Relaxed structures from a DFT study of interstitial H in amorphous In-Ga-Zn oxide (In:Ga:Zn = 1:2:1)

They can include metastable forms and reference structures, such as a clean host or a free molecule. Learned potentials proposed many of the starting structures, and made any amorphous part.

A periodic cell (Ga36HIn18O99Zn18, charge -1), relaxed in HSE06:
172
Lattice="13.0226 0 0 0 13.0226 0 0 0 13.0226" pbc="T T T"
Ga 3.92 2.672 0.015
O 5.15 4.687 0.025
O 11.003 12.958 0.077
O 0.876 12.151 0.227
Zn 7.067 1.579 0.285
O 6.535 9.262 0.429
O 2.062 6.448 0.53
Ga 6.114 7.46 0.514
Zn 8.998 6.851 0.696
O 10.891 2.85 0.843
O 4.043 11.135 0.784
O 7.354 3.63 0.939
Ga 10.869 9.154 1.033
O 5.947 0.071 1.08
Zn 2.172 10.978 1.162
O 1.418 9.243 1.38
O 8.59 1.254 1.567
O 9.914 5.361 1.601
O 11.906 7.677 1.589
In 12.298 12.153 1.565
O 9.233 8.547 1.687
O 4.424 2.633 1.787
In 5.895 10.864 1.817
In 9.146 3.223 2.087
In 5.648 4.559 2.112
O 11.497 10.429 2.128
O 6.32 6.686 2.16
O 8.011 11.385 2.212
Zn 12.405 2.862 2.303
In 1.791 5.29 2.305
Ga 11.511 6.039 2.308
O 1.204 2.001 2.368
O 12.776 4.757 2.383
Zn 4.955 0.791 2.668
Zn 0.332 8.415 2.73
O 3.987 5.854 2.831
Ga 8.175 0.077 2.868
Ga 2.803 2.862 2.881
Ga 8.427 9.683 2.902
O 12.154 0.683 2.999
O 1.02 11.793 3.023
O 6.668 9.304 3.205
Ga 1.043 0.601 3.533
O 10.731 3.002 3.581
H 3.668 5.341 3.583
O 1.193 6.848 3.567
Ga 5.706 7.773 3.568
O 5.067 11.785 3.553
O 6.723 0.824 3.799
O 3.349 1.252 3.773
O 8.153 3.91 3.848
O 4.1 8.693 3.753
O 5.372 3.808 4.052
O 9.541 0.087 4.159
O 11.126 6.392 4.166
Ga 10.939 1.291 4.264
Zn 3.769 10.569 4.331
O 9.474 9.733 4.416
O 12.603 9.053 4.487
Ga 0.333 10.763 4.463
Zn 10.781 8.364 4.597
In 9.758 4.833 4.763
In 2.682 7.673 4.821
In 6.837 2.651 4.965
O 5.989 6.747 5.076
O 1.985 10.137 5.077
Ga 5.936 12.463 5.099
Zn 12.986 5.975 5.173
Ga 5.071 5.162 5.271
O 1.207 0.685 5.354
In 9.708 11.512 5.449
O 0.654 4.172 5.55
O 3.315 5.571 5.515
O 12.132 11.618 5.541
O 7.463 11.657 5.748
In 3.272 0.852 5.849
O 11.628 1.283 5.944
O 4.043 11.886 5.979
O 8.975 6.304 6.102
O 5.606 1.015 6.164
O 1.152 7.219 6.174
Zn 12.269 3.104 6.334
O 10.403 3.711 6.304
Ga 2.263 4.275 6.378
O 8.005 2.1 6.572
Zn 7.147 6.18 6.637
O 3.638 8.563 6.648
Zn 12.886 8.635 6.579
Ga 12.876 13.017 6.596
O 3.3 2.778 6.674
O 6.049 4.439 6.659
O 10.895 8.609 6.866
O 11.887 6.059 7.081
In 2.625 10.596 7.082
Ga 10.281 6.823 7.286
Ga 9.409 2.874 7.517
Zn 7.177 10.935 7.524
O 10.147 11.553 7.498
O 1.392 12.326 7.517
Ga 6.897 1.008 7.592
Zn 4.872 3.282 7.763
In 2.216 7.316 7.95
Ga 5.012 8.472 7.861
O 1.091 9.312 7.947
O 8.397 9.488 8
O 2.158 5.124 8.071
O 6.465 7.367 8.065
Ga 10.191 9.814 8.125
O 12.495 3.289 8.223
O 5.472 10.222 8.185
O 12.229 0.319 8.46
O 7.308 12.562 8.545
O 9.429 1.444 8.693
In 12.913 5.236 8.745
O 6.061 2.057 8.818
Ga 10.445 12.96 8.75
O 9.121 4.031 8.931
O 9.248 6.874 8.911
Ga 7.843 8.085 9.001
O 3.841 7.878 9.137
O 2.902 11.043 9.197
Ga 1.311 12.117 9.345
O 0.799 7.004 9.449
O 4.108 3.543 9.596
In 12.847 2.033 9.75
Ga 4.618 10.848 9.728
Ga 2.669 4.613 9.841
O 10.863 9.339 9.766
Ga 9.682 5.397 10.008
O 11.444 5.817 10.123
In 0.84 8.97 10.095
O 1.027 3.892 10.308
O 0.318 10.937 10.335
O 1.267 0.605 10.416
Ga 5.544 2.775 10.418
O 10.201 12.139 10.364
Zn 7.012 12.799 10.405
In 8.942 2.612 10.514
O 5.099 12.359 10.628
O 8.014 8.698 10.751
O 5.197 9.451 10.831
O 11.025 2.149 10.902
O 7.002 3.757 10.863
O 3.257 5.997 10.873
Zn 11.588 10.958 10.909
Ga 3.93 7.921 10.977
Ga 9.822 8.805 11.198
O 2.42 8.823 11.515
O 8.108 1.011 11.612
O 9.274 4.542 11.613
Ga 12.001 6.689 11.665
Ga 6.772 9.743 11.714
O 7.496 11.399 11.768
O 12.941 8.214 11.925
O 5.316 1.914 12.038
O 10.268 7.323 12.156
In 9.275 12.263 12.246
Ga 1.341 0.612 12.301
Zn 0.779 3.951 12.263
Ga 7.039 4.68 12.423
O 10.386 10.122 12.425
O 0.197 2.023 12.527
Ga 11.416 1.65 12.606
O 4.559 7.316 12.627
In 4.588 12.729 12.567
O 12.439 5.243 12.664
Ga 3.543 5.656 12.659
O 7.423 6.463 12.67
O 2.65 3.945 12.787
O 3.015 1.009 12.853
Zn 10.7 4.521 12.884
Ga 1.507 8.118 12.98

A periodic cell (Ga36HIn18O99Zn18, charge -1), relaxed in r2SCAN:
172
Lattice="13.0226 0 0 0 13.0226 0 0 0 13.0226" pbc="T T T"
O 10.949 12.959 0.146
O 0.89 12.166 0.226
Zn 7.077 1.555 0.28
O 6.472 9.211 0.438
O 2.048 6.5 0.484
Ga 5.984 7.434 0.579
Zn 8.997 6.809 0.816
Ga 10.748 9.054 0.805
O 4.093 11.136 0.832
O 10.991 2.939 0.952
O 7.35 3.61 0.976
O 6.056 12.999 1.066
Zn 2.222 11.07 1.153
O 1.587 9.269 1.26
O 8.67 1.273 1.481
O 11.921 7.644 1.47
In 12.318 12.221 1.574
O 4.542 2.425 1.748
O 9.987 5.386 1.731
O 9.215 8.536 1.714
O 11.631 10.329 1.797
In 5.964 10.825 1.833
In 9.158 3.234 2.118
In 5.508 4.465 2.054
O 3.334 4.662 2.138
O 5.712 6.651 2.224
O 8.086 11.363 2.245
Zn 12.556 3.062 2.334
Zn 0.045 8.995 2.289
O 1.357 2.248 2.376
Ga 11.617 6.09 2.389
Zn 4.973 0.652 2.629
O 0.021 4.976 2.649
In 1.901 6.084 2.574
Ga 8.269 0.099 2.793
O 12.285 0.849 2.929
Ga 3.052 2.909 2.915
Ga 8.515 9.676 2.982
O 1.023 11.86 2.978
O 6.751 9.237 3.239
Ga 1.25 0.715 3.454
O 10.793 3.115 3.619
O 5.225 11.81 3.605
O 6.846 0.906 3.747
O 3.321 1.063 3.718
Ga 5.611 7.862 3.669
O 8.099 3.945 3.834
O 4.077 8.86 3.756
O 9.677 0.122 4.035
O 5.194 3.809 4.042
Ga 11.049 1.365 4.218
O 12.772 9.089 4.172
O 11.189 6.44 4.261
H 1.38 3.688 4.352
O 9.657 9.788 4.406
O 2.34 3.671 4.478
Zn 3.902 10.665 4.462
Ga 0.357 10.826 4.455
In 2.233 8.089 4.562
In 9.734 4.864 4.723
Zn 11.026 8.472 4.741
In 6.786 2.744 5.011
O 2 10.212 5.014
Ga 6.196 12.585 5.006
O 5.84 6.705 5.075
O 1.165 0.736 5.304
Ga 4.876 5.138 5.296
In 9.827 11.603 5.421
Zn 12.72 5.871 5.492
O 12.131 11.662 5.496
O 7.608 11.674 5.727
In 3.236 0.743 5.896
O 11.545 1.253 5.978
O 0.428 4.176 5.973
O 1.006 7.215 6.05
O 5.661 0.983 6.131
O 3.338 5.543 6.133
O 8.861 6.311 6.05
O 3.968 11.814 6.079
O 10.334 3.823 6.349
Ga 2.227 4.021 6.423
Ga 12.903 0.028 6.577
O 8.036 2.111 6.566
Zn 12.099 3.01 6.573
O 6.031 4.332 6.57
Zn 7.045 6.108 6.582
O 3.49 8.568 6.597
O 10.827 8.579 6.845
O 3.274 2.562 6.897
In 2.504 10.558 7.098
O 11.765 6.162 7.279
Ga 10.094 6.837 7.282
Zn 12.79 8.118 7.346
Zn 7.138 10.932 7.471
O 10.161 11.571 7.489
O 1.452 12.463 7.511
Ga 6.941 1.011 7.591
Ga 9.387 2.925 7.565
In 2.441 6.872 7.642
Zn 4.856 3.242 7.801
Ga 4.934 8.468 7.751
O 0.767 9.654 7.908
O 6.415 7.368 7.953
O 8.347 9.499 8.014
Ga 10.149 9.83 8.079
O 5.436 10.197 8.131
O 1.979 4.836 8.227
O 12.241 0.313 8.477
O 12.047 3.315 8.466
O 7.317 12.536 8.519
O 9.419 1.459 8.712
Ga 10.436 12.969 8.735
O 6.112 2.063 8.825
In 12.884 5.193 8.865
O 9.166 6.874 8.938
O 9.064 4.059 8.993
O 0.756 7.172 8.962
O 3.843 7.69 9.014
Ga 7.737 8.08 8.97
O 2.807 10.93 9.232
Ga 1.222 12.146 9.323
O 4.139 3.536 9.656
O 10.823 9.318 9.712
Ga 4.559 10.774 9.698
In 12.742 2.027 9.867
In 1.029 9.051 9.937
Ga 2.599 4.431 10.005
Ga 9.694 5.414 10.037
O 11.435 5.928 10.253
O 10.203 12.148 10.346
O 1.255 0.642 10.41
Ga 5.567 2.727 10.447
O 0.859 3.867 10.412
O 0.344 10.973 10.434
Zn 6.984 12.729 10.376
In 8.905 2.588 10.542
O 5.064 12.291 10.578
O 5.197 9.334 10.729
O 7.941 8.583 10.758
Zn 11.581 10.927 10.832
O 7.028 3.711 10.905
O 3.05 5.974 10.892
Ga 3.935 7.757 10.854
O 10.932 2.181 11.058
Ga 9.745 8.815 11.112
O 2.536 8.838 11.39
O 8.065 0.944 11.591
O 9.232 4.655 11.69
Ga 6.707 9.674 11.703
O 7.444 11.329 11.739
Ga 12.006 6.743 11.832
O 0.029 8.209 11.785
O 5.356 1.812 12.039
In 9.251 12.224 12.225
Ga 1.358 0.609 12.281
O 10.311 7.529 12.329
O 10.255 10.178 12.317
O 2.676 3.808 12.45
Zn 0.737 3.932 12.399
Ga 7.058 4.657 12.457
O 4.572 7.183 12.51
O 0.176 1.993 12.576
In 4.647 12.684 12.55
Ga 11.385 1.653 12.742
Ga 3.482 5.552 12.686
O 12.423 5.26 12.814
Ga 1.608 8.161 12.837
O 3.038 0.945 12.863
Zn 10.672 4.535 12.911
O 5.135 4.559 12.948
O 7.383 6.419 12.918
Ga 3.939 2.617 13.014

A periodic cell (Ga36HIn18O99Zn18, charge -1), relaxed in HSE06:
172
Lattice="13.0226 0 0 0 13.0226 0 0 0 13.0226" pbc="T T T"
O 10.934 12.971 0.149
O 0.887 12.181 0.233
Zn 7.083 1.556 0.283
O 6.442 9.225 0.426
O 2.095 6.52 0.494
Ga 5.98 7.441 0.568
Zn 9.004 6.819 0.812
Ga 10.735 9.068 0.8
O 4.091 11.165 0.855
O 10.977 2.939 0.951
O 7.34 3.625 0.999
O 6.048 13.005 1.065
O 1.576 9.271 1.24
Zn 2.213 11.07 1.159
O 8.662 1.295 1.504
O 11.891 7.656 1.474
In 12.313 12.223 1.562
O 4.513 2.426 1.749
O 9.991 5.391 1.726
O 9.197 8.56 1.695
O 11.624 10.343 1.776
In 5.954 10.832 1.843
In 9.157 3.246 2.124
In 5.47 4.472 2.057
O 3.315 4.651 2.193
O 5.678 6.661 2.207
Zn 12.545 3.082 2.349
Zn 0.03 9.005 2.269
O 8.059 11.371 2.274
O 1.329 2.239 2.408
Ga 11.608 6.102 2.396
Zn 4.972 0.654 2.636
O 0.021 5.002 2.629
In 1.9 6.093 2.565
Ga 8.274 0.107 2.797
O 12.276 0.815 2.931
Ga 3.026 2.89 2.918
Ga 8.498 9.679 2.981
O 1.014 11.851 2.978
O 6.738 9.227 3.22
Ga 1.229 0.699 3.467
O 10.806 3.108 3.615
O 5.235 11.808 3.626
O 3.315 1.049 3.714
Ga 5.597 7.859 3.659
O 6.854 0.917 3.751
O 4.072 8.859 3.785
O 8.139 3.932 3.856
O 9.671 0.123 4.046
O 5.239 3.82 4.039
Ga 11.051 1.357 4.21
O 12.759 9.1 4.154
O 11.185 6.427 4.265
H 1.403 3.657 4.401
O 9.644 9.787 4.4
O 2.361 3.605 4.514
In 2.22 8.098 4.549
Zn 3.906 10.665 4.495
Ga 0.351 10.827 4.457
In 9.749 4.858 4.741
Zn 11.023 8.477 4.741
In 6.802 2.753 5.009
O 1.983 10.198 5.022
Ga 6.23 12.595 4.995
O 5.839 6.695 5.054
O 1.177 0.691 5.312
Ga 4.881 5.132 5.294
In 9.825 11.595 5.411
Zn 12.739 5.868 5.497
O 12.121 11.656 5.495
O 7.618 11.669 5.725
In 3.241 0.749 5.878
O 11.571 1.262 5.955
O 0.441 4.164 5.952
O 1.02 7.219 6.045
O 5.662 0.965 6.125
O 3.343 5.526 6.132
O 8.873 6.299 6.059
O 3.916 11.819 6.099
O 10.318 3.801 6.355
Ga 2.235 4.008 6.436
Ga 12.891 0.019 6.582
O 8.007 2.118 6.582
Zn 12.095 3.02 6.575
O 6.03 4.334 6.568
Zn 7.043 6.125 6.567
O 3.49 8.578 6.619
O 10.833 8.575 6.848
O 3.27 2.541 6.919
In 2.482 10.561 7.102
O 11.772 6.159 7.277
Ga 10.103 6.836 7.283
Zn 12.802 8.104 7.349
Zn 7.149 10.938 7.478
O 10.154 11.569 7.476
O 1.403 12.43 7.536
Ga 6.913 1.014 7.596
Ga 9.359 2.926 7.574
In 2.454 6.873 7.627
Zn 4.854 3.248 7.808
Ga 4.936 8.479 7.761
O 6.426 7.388 7.941
O 0.789 9.626 7.93
O 8.354 9.497 8.016
Ga 10.15 9.831 8.069
O 5.444 10.202 8.137
O 1.983 4.842 8.218
O 12.205 0.353 8.455
O 12.068 3.335 8.464
O 7.306 12.546 8.52
O 9.407 1.467 8.721
Ga 10.421 12.977 8.716
O 6.094 2.059 8.838
In 12.895 5.196 8.867
O 9.171 6.867 8.934
O 9.063 4.056 9.004
O 0.775 7.157 8.955
O 3.867 7.654 9.005
Ga 7.748 8.077 8.965
O 2.83 10.954 9.227
Ga 1.252 12.127 9.346
O 4.155 3.565 9.666
O 10.81 9.318 9.702
Ga 4.572 10.785 9.698
In 12.729 2.019 9.841
In 1.032 9.026 9.941
Ga 2.601 4.437 9.987
Ga 9.704 5.412 10.035
O 11.442 5.935 10.238
O 10.227 12.147 10.324
O 1.217 0.631 10.415
O 0.876 3.844 10.394
O 0.359 10.948 10.43
Zn 6.986 12.733 10.383
Ga 5.574 2.744 10.455
In 8.922 2.598 10.555
O 5.076 12.278 10.614
O 5.203 9.342 10.72
Ga 3.944 7.757 10.836
O 7.941 8.583 10.752
Zn 11.591 10.909 10.805
O 7.039 3.71 10.933
O 3.032 5.975 10.883
O 10.944 2.168 11.055
Ga 9.741 8.819 11.106
O 2.543 8.826 11.374
O 8.083 0.95 11.593
O 9.258 4.649 11.679
Ga 6.71 9.681 11.696
O 7.485 11.317 11.719
Ga 12.002 6.745 11.818
O 0.049 8.188 11.774
O 5.351 1.828 12.041
In 9.277 12.229 12.18
Ga 1.346 0.618 12.282
O 10.314 7.533 12.314
O 10.264 10.177 12.302
Zn 0.741 3.924 12.373
O 2.68 3.82 12.471
Ga 7.04 4.659 12.481
O 4.604 7.165 12.464
O 0.174 1.996 12.604
In 4.639 12.695 12.564
Ga 11.387 1.659 12.744
Ga 3.487 5.559 12.657
O 3.034 0.951 12.829
O 12.433 5.266 12.787
Ga 1.622 8.16 12.827
Zn 10.685 4.542 12.921
O 7.382 6.417 12.931
Ga 3.931 2.617 13.014
O 5.126 4.566 12.965

A periodic cell (Ga36In18O99Zn18), relaxed in r2SCAN:
171
Lattice="13.0226 0 0 0 13.0226 0 0 0 13.0226" pbc="T T T"
Ga 3.958 2.775 0.054
O 10.949 12.954 0.133
O 2.489 3.963 0.236
Zn 7.109 1.567 0.261
O 0.91 12.218 0.266
O 6.556 9.237 0.424
O 1.813 6.521 0.46
Ga 6.093 7.454 0.584
O 4.108 11.173 0.743
Zn 8.905 6.762 0.818
Ga 10.709 9.004 0.792
O 7.345 3.631 0.95
O 10.963 2.906 0.954
Zn 2.251 11.043 1.043
O 6.047 0.033 1.062
O 1.526 9.31 1.256
O 8.632 1.268 1.544
O 11.919 7.639 1.459
In 12.275 12.145 1.548
O 9.941 5.359 1.708
O 9.185 8.487 1.718
In 5.993 10.866 1.749
O 4.461 2.557 1.848
O 11.557 10.284 1.812
O 3.847 5.683 1.914
In 9.141 3.223 2.126
In 5.611 4.541 2.075
In 1.878 5.199 2.142
O 6.293 6.679 2.242
O 8.102 11.372 2.214
Ga 11.567 6.08 2.326
Zn 0.01 9.003 2.307
O 1.294 2.05 2.443
Zn 12.462 2.941 2.408
O 12.931 4.882 2.608
Zn 5.078 0.678 2.658
Ga 8.217 0.087 2.849
O 12.139 0.751 2.97
Ga 3.009 2.538 3.04
Ga 8.487 9.671 2.951
O 0.932 11.772 3.03
O 6.708 9.317 3.25
Ga 0.973 0.576 3.514
O 5.201 11.744 3.528
O 10.776 3.058 3.639
Ga 5.729 7.82 3.622
O 4.059 8.692 3.704
O 6.782 0.84 3.815
O 3.478 0.952 3.83
O 8.123 3.894 3.865
O 2.535 4.073 3.875
O 5.317 3.878 4.038
O 9.581 0.112 4.143
O 11.169 6.422 4.21
O 12.776 9.015 4.193
Ga 10.957 1.33 4.306
Zn 3.834 10.671 4.277
O 9.616 9.772 4.4
Ga 0.362 10.721 4.528
In 9.741 4.832 4.742
Zn 10.99 8.461 4.711
In 2.537 8.071 4.885
In 6.763 2.707 5.026
O 2.079 10.2 5.043
O 5.877 6.763 5.108
Ga 5.993 12.482 5.098
O 1.169 0.77 5.315
Ga 4.921 5.187 5.265
Zn 12.695 5.865 5.412
In 9.676 11.554 5.468
O 12.188 11.618 5.559
Ga 2.254 4.09 5.763
O 0.456 4.171 5.754
O 7.486 11.633 5.768
O 3.272 5.712 5.867
O 1.048 7.196 5.943
In 3.228 0.73 5.964
O 11.573 1.238 6.027
O 4.112 11.81 5.986
O 8.89 6.269 6.086
O 5.611 1.005 6.167
O 10.419 3.788 6.344
O 3.28 2.751 6.531
Zn 12.211 3.008 6.543
O 8.014 2.124 6.594
O 5.957 4.389 6.62
Zn 7.066 6.089 6.618
Ga 12.938 13.02 6.586
O 3.548 8.56 6.724
O 10.857 8.57 6.833
In 2.623 10.613 7.131
O 11.842 6.162 7.225
Ga 10.154 6.819 7.278
Zn 12.835 8.158 7.284
Ga 9.431 2.889 7.53
Zn 7.114 10.929 7.545
O 10.168 11.562 7.49
O 1.613 12.542 7.486
Ga 6.892 1.021 7.597
In 2.47 6.838 7.681
Zn 4.723 3.27 7.77
O 0.835 9.689 7.826
Ga 4.982 8.444 7.914
O 6.45 7.342 8.008
O 8.36 9.488 7.988
Ga 10.165 9.817 8.073
O 2.037 4.9 8.236
O 5.396 10.209 8.195
O 12.246 3.299 8.433
O 12.364 0.21 8.494
O 7.322 12.565 8.536
O 9.524 1.444 8.687
Ga 10.52 12.948 8.738
O 5.978 2.048 8.781
In 12.956 5.214 8.844
O 9.233 6.866 8.937
O 0.764 7.236 8.915
O 9.124 4.037 8.95
Ga 7.803 8.059 8.966
O 3.872 7.591 9.101
O 2.787 10.913 9.262
Ga 1.153 12.215 9.288
O 4.073 3.489 9.663
O 10.83 9.303 9.701
Ga 4.527 10.788 9.778
In 12.829 2.084 9.935
In 1.067 9.105 9.897
Ga 2.65 4.56 9.969
Ga 9.737 5.383 10.014
O 11.484 5.897 10.224
O 10.244 12.137 10.342
O 1.289 0.66 10.437
Ga 5.54 2.716 10.428
O 0.341 10.994 10.398
Zn 6.971 12.747 10.388
In 8.937 2.575 10.508
O 0.974 3.909 10.495
O 5.046 12.328 10.595
O 7.952 8.607 10.735
O 7.034 3.674 10.836
O 5.175 9.332 10.768
Zn 11.59 10.879 10.848
O 10.966 2.175 11.028
Ga 3.928 7.739 10.951
O 3.141 5.917 11.085
Ga 9.754 8.798 11.103
O 2.496 8.807 11.413
O 8.091 0.953 11.59
O 9.246 4.6 11.638
O 12.976 8.262 11.732
Ga 6.719 9.687 11.681
O 7.44 11.348 11.728
Ga 11.988 6.75 11.812
O 5.346 1.858 12.065
In 9.262 12.208 12.201
Ga 1.364 0.665 12.317
O 10.283 7.502 12.321
O 10.251 10.161 12.312
Zn 0.732 4.006 12.422
Ga 7.016 4.621 12.386
O 0.163 2.036 12.548
In 4.611 12.809 12.548
O 4.576 7.298 12.649
Ga 11.382 1.649 12.723
O 7.373 6.398 12.748
O 12.356 5.279 12.824
Ga 1.486 8.186 12.843
O 3.028 1.109 12.862
O 5.09 4.466 12.855
Zn 10.637 4.504 12.904
Ga 3.533 5.717 12.962
